Relaxed crystal structures

CdAlSbSe (R3m), relaxed in r2SCANh:
{"group": "R3m", "cell": {"a": 4.34, "c": 21.201}, "sites": [["Cd", "3a", 0, 0, 0], ["Al", "3a", 0, 0, 0.4952], ["Sb", "3a", 0, 0, 0.8692], ["Se", "3a", 0, 0, 0.3808]]}
